Relaxed point defects in Ni3Ge2 (Pnma)

Each is one defect in a periodic cell, named by the atoms that it adds and removes. Nearby atoms may have rearranged, and its site needn't be the most stable one. Unless it was free, the lattice is the bulk crystal's, which may come from another functional.

One interstitial C atom (CGe32Ni48), relaxed in r2SCAN with the lattice free:
81
Lattice="6.6094 0 7.6742 6.6567 0 -7.7153 -6.6331 9.8866 0.0205" pbc="T T T"
Ni 1.685 7.419 -6.806
Ni 6.077 1.235 -6.685
Ge 2.708 3.711 -4.896
Ni 2.704 6.177 -4.862
Ge 2.701 8.649 -4.924
Ni 4.982 0.008 -4.778
Ni 4.958 2.481 -4.797
Ni 4.967 4.95 -4.769
Ge 7.036 1.252 -4.563
Ge 0.403 6.16 -4.543
Ge 6.23 3.694 -3.131
Ge -0.365 8.649 -3.145
Ni 1.664 2.477 -2.918
Ni 8.315 2.466 -2.928
Ni 1.682 4.946 -2.907
Ni 1.698 7.414 -2.917
Ni 1.698 9.885 -2.917
Ge 3.956 1.24 -2.8
Ni 3.919 3.694 -2.841
Ge 3.92 6.146 -2.809
Ni -2.656 8.649 -2.832
Ni 3.94 8.649 -2.836
C 5.613 8.649 -2.035
Ge 7.256 1.229 -1.073
Ge 0.623 6.183 -1.053
Ge 7.278 6.151 -1.055
Ge 0.645 1.261 -1.035
Ni 0.594 3.721 -1.002
Ni 7.227 3.691 -1.023
Ni 0.572 8.649 -1.028
Ni 4.975 0.006 -0.921
Ni 11.555 0.027 -0.902
Ni 4.984 2.466 -0.936
Ni -1.649 4.946 -0.916
Ni 5.004 4.934 -0.932
Ni -1.658 7.406 -0.901
Ni 4.922 7.385 -0.881
Ge 9.548 3.702 -0.757
Ge -3.739 8.649 -0.77
Ge 2.915 3.71 -0.736
Ge 2.848 8.649 -0.72
Ge 3.726 1.248 0.734
Ge 10.352 1.283 0.748
Ge 3.719 6.129 0.768
Ge -2.907 6.164 0.755
Ni 1.653 2.477 0.922
Ni 8.281 2.479 0.906
Ni 1.648 4.933 0.926
Ni 8.286 4.935 0.901
Ni 1.623 7.414 0.934
Ni -4.972 9.88 0.909
Ni 1.623 9.885 0.934
Ni 6.052 1.274 0.981
Ge 6.008 3.714 1.042
Ni -0.581 6.139 1.002
Ni 6.053 6.177 1.01
Ge -0.649 8.649 1.001
Ge -0.625 3.698 1.063
Ge 6.082 8.649 1.134
Ni 2.68 1.235 2.833
Ni 9.337 1.239 2.823
Ge 2.684 3.702 2.799
Ni 2.704 6.173 2.843
Ni -1.764 7.414 2.805
Ge 2.749 8.649 2.77
Ni -1.764 9.885 2.805
Ni 4.943 2.462 2.926
Ni 4.934 4.931 2.897
Ni 4.958 7.404 2.917
Ge 7.024 1.263 3.104
Ge 0.391 6.149 3.125
Ge -0.109 8.649 4.002
Ge 6.207 3.718 4.564
Ni 8.392 0.019 4.81
Ni 1.641 4.935 4.776
Ni 1.759 7.393 4.831
Ge 3.896 1.267 4.885
Ni 3.895 3.718 4.854
Ge 3.933 6.172 4.895
Ni 0.505 8.649 6.684
Ni 4.98 2.478 6.762
